Relaxed structures: Rh2WO6

In Rh2WO6, one W atom in 4 was replaced by V or Cr. All runs used one cell of 36 atoms, in which the atoms and the lattice relaxed.

Rh2WO6 (P42/mnm), relaxed in r2SCAN:
{"group": "P4_2/mnm", "cell": {"a": 4.619, "c": 9.094}, "sites": [["O", "4f", 0.2001, 0.7999, 0.5], ["O", "8j", 0.1959, 0.8041, 0.1561], ["Rh", "4e", 0, 0, 0.3318], ["W", "2a", 0, 0, 0]]}

Rh2WO6 (P42/mnm), relaxed in PBEsol:
{"group": "P4_2/mnm", "cell": {"a": 4.617, "c": 8.978}, "sites": [["O", "4f", 0.1993, 0.8007, 0.5], ["O", "8j", 0.1991, 0.8009, 0.1568], ["Rh", "4e", 0, 0, 0.3302], ["W", "2a", 0, 0, 0]]}

Rh2WO6 (P42/mnm), relaxed in HSEsol:
{"group": "P4_2/mnm", "cell": {"a": 4.571, "c": 8.985}, "sites": [["O", "4f", 0.1997, 0.8003, 0.5], ["O", "8j", 0.1955, 0.8045, 0.1564], ["Rh", "4e", 0, 0, 0.3321], ["W", "2a", 0, 0, 0]]}

Rh2WO6 (P42/mnm), relaxed in HSE06:
{"group": "P4_2/mnm", "cell": {"a": 4.605, "c": 9.052}, "sites": [["O", "4f", 0.2005, 0.7995, 0.5], ["O", "8j", 0.1946, 0.8054, 0.156], ["Rh", "4e", 0, 0, 0.3325], ["W", "2a", 0, 0, 0]]}

V substituting for W in Rh2WO6 (P42/mnm), 1 in 4, relaxed in r2SCAN:
{"group": "Immm", "cell": {"a": 6.479, "b": 6.512, "c": 18.14}, "sites": [["O", "4g", 0, 0.3015, 0], ["O", "4h", 0, 0.2996, 0.5], ["O", "8l", 0, 0.3025, 0.1714], ["O", "8l", 0, 0.3058, 0.3285], ["O", "8m", 0.1932, 0, 0.0769], ["O", "8m", 0.1956, 0, 0.4216], ["O", "8m", 0.1994, 0, 0.2493], ["Rh", "4i", 0, 0, 0.1634], ["Rh", "4i", 0, 0, 0.3335], ["Rh", "4j", 0, 0.5, 0.0828], ["Rh", "4j", 0, 0.5, 0.4167], ["V", "2a", 0, 0, 0], ["W", "2c", 0, 0, 0.5], ["W", "4j", 0, 0.5, 0.2487]]}

V substituting for W in Rh2WO6 (P42/mnm), 1 in 4, relaxed in PBEsol:
{"group": "Immm", "cell": {"a": 6.471, "b": 6.506, "c": 17.954}, "sites": [["O", "4g", 0, 0.3023, 0], ["O", "4h", 0, 0.3004, 0.5], ["O", "8l", 0, 0.2991, 0.171], ["O", "8l", 0, 0.3036, 0.3288], ["O", "8m", 0.1953, 0, 0.0771], ["O", "8m", 0.1984, 0, 0.4212], ["O", "8m", 0.1984, 0, 0.2495], ["Rh", "4i", 0, 0, 0.1631], ["Rh", "4i", 0, 0, 0.3342], ["Rh", "4j", 0, 0.5, 0.0838], ["Rh", "4j", 0, 0.5, 0.4161], ["V", "2a", 0, 0, 0], ["W", "2c", 0, 0, 0.5], ["W", "4j", 0, 0.5, 0.2483]]}

V substituting for W in Rh2WO6 (P42/mnm), 1 in 4, relaxed in HSE06 (doubtful: the run may have ended in a false, metastable or unconverged electronic or spin state):
{"group": "Immm", "cell": {"a": 6.455, "b": 6.492, "c": 18.044}, "sites": [["O", "4g", 0, 0.3005, 0], ["O", "4h", 0, 0.2996, 0.5], ["O", "8l", 0, 0.3039, 0.1715], ["O", "8l", 0, 0.3067, 0.3286], ["O", "8m", 0.1919, 0, 0.0766], ["O", "8m", 0.1946, 0, 0.4217], ["O", "8m", 0.1998, 0, 0.2492], ["Rh", "4i", 0, 0, 0.1637], ["Rh", "4i", 0, 0, 0.3332], ["Rh", "4j", 0, 0.5, 0.0826], ["Rh", "4j", 0, 0.5, 0.4172], ["V", "2a", 0, 0, 0], ["W", "2c", 0, 0, 0.5], ["W", "4j", 0, 0.5, 0.249]]}

Cr substituting for W in Rh2WO6 (P42/mnm), 1 in 4, spin-polarized, relaxed in r2SCAN:
{"group": "Immm", "cell": {"a": 6.457, "b": 6.496, "c": 18.227}, "sites": [["Cr", "2a", 0, 0, 0], ["O", "4g", 0, 0.3012, 0], ["O", "4h", 0, 0.3004, 0.5], ["O", "8l", 0, 0.3036, 0.1711], ["O", "8l", 0, 0.3061, 0.3282], ["O", "8m", 0.1949, 0, 0.0801], ["O", "8m", 0.195, 0, 0.4217], ["O", "8m", 0.1997, 0, 0.2497], ["Rh", "4i", 0, 0, 0.1638], ["Rh", "4i", 0, 0, 0.3335], ["Rh", "4j", 0, 0.5, 0.0823], ["Rh", "4j", 0, 0.5, 0.4161], ["W", "2c", 0, 0, 0.5], ["W", "4j", 0, 0.5, 0.2486]]}

Cr substituting for W in Rh2WO6 (P42/mnm), 1 in 4, spin-polarized, relaxed in PBEsol:
{"group": "Immm", "cell": {"a": 6.441, "b": 6.48, "c": 18.066}, "sites": [["Cr", "2a", 0, 0, 0], ["O", "4g", 0, 0.3005, 0], ["O", "4h", 0, 0.3014, 0.5], ["O", "8l", 0, 0.301, 0.1708], ["O", "8l", 0, 0.3039, 0.3288], ["O", "8m", 0.193, 0, 0.0788], ["O", "8m", 0.1972, 0, 0.4212], ["O", "8m", 0.198, 0, 0.2495], ["Rh", "4i", 0, 0, 0.1635], ["Rh", "4i", 0, 0, 0.3341], ["Rh", "4j", 0, 0.5, 0.0832], ["Rh", "4j", 0, 0.5, 0.4162], ["W", "2c", 0, 0, 0.5], ["W", "4j", 0, 0.5, 0.2488]]}

Cr substituting for W in Rh2WO6 (P42/mnm), 1 in 4, spin-polarized, relaxed in HSEsol:
{"group": "Immm", "cell": {"a": 6.381, "b": 6.423, "c": 18.016}, "sites": [["Cr", "2a", 0, 0, 0], ["O", "4g", 0, 0.2979, 0], ["O", "4h", 0, 0.3018, 0.5], ["O", "8l", 0, 0.3033, 0.171], ["O", "8l", 0, 0.3075, 0.3288], ["O", "8m", 0.1946, 0, 0.4217], ["O", "8m", 0.1977, 0, 0.0804], ["O", "8m", 0.1993, 0, 0.2496], ["Rh", "4i", 0, 0, 0.1641], ["Rh", "4i", 0, 0, 0.3335], ["Rh", "4j", 0, 0.5, 0.0823], ["Rh", "4j", 0, 0.5, 0.4162], ["W", "2c", 0, 0, 0.5], ["W", "4j", 0, 0.5, 0.2478]]}

Cr substituting for W in Rh2WO6 (P42/mnm), 1 in 4, spin-polarized, relaxed in HSE06:
{"group": "Immm", "cell": {"a": 6.429, "b": 6.474, "c": 18.145}, "sites": [["Cr", "2a", 0, 0, 0], ["O", "4g", 0, 0.2982, 0], ["O", "4h", 0, 0.3012, 0.5], ["O", "8l", 0, 0.3042, 0.1712], ["O", "8l", 0, 0.3081, 0.3286], ["O", "8m", 0.1939, 0, 0.4219], ["O", "8m", 0.1979, 0, 0.0807], ["O", "8m", 0.2002, 0, 0.2497], ["Rh", "4i", 0, 0, 0.1643], ["Rh", "4i", 0, 0, 0.3334], ["Rh", "4j", 0, 0.5, 0.0821], ["Rh", "4j", 0, 0.5, 0.4162], ["W", "2c", 0, 0, 0.5], ["W", "4j", 0, 0.5, 0.2478]]}
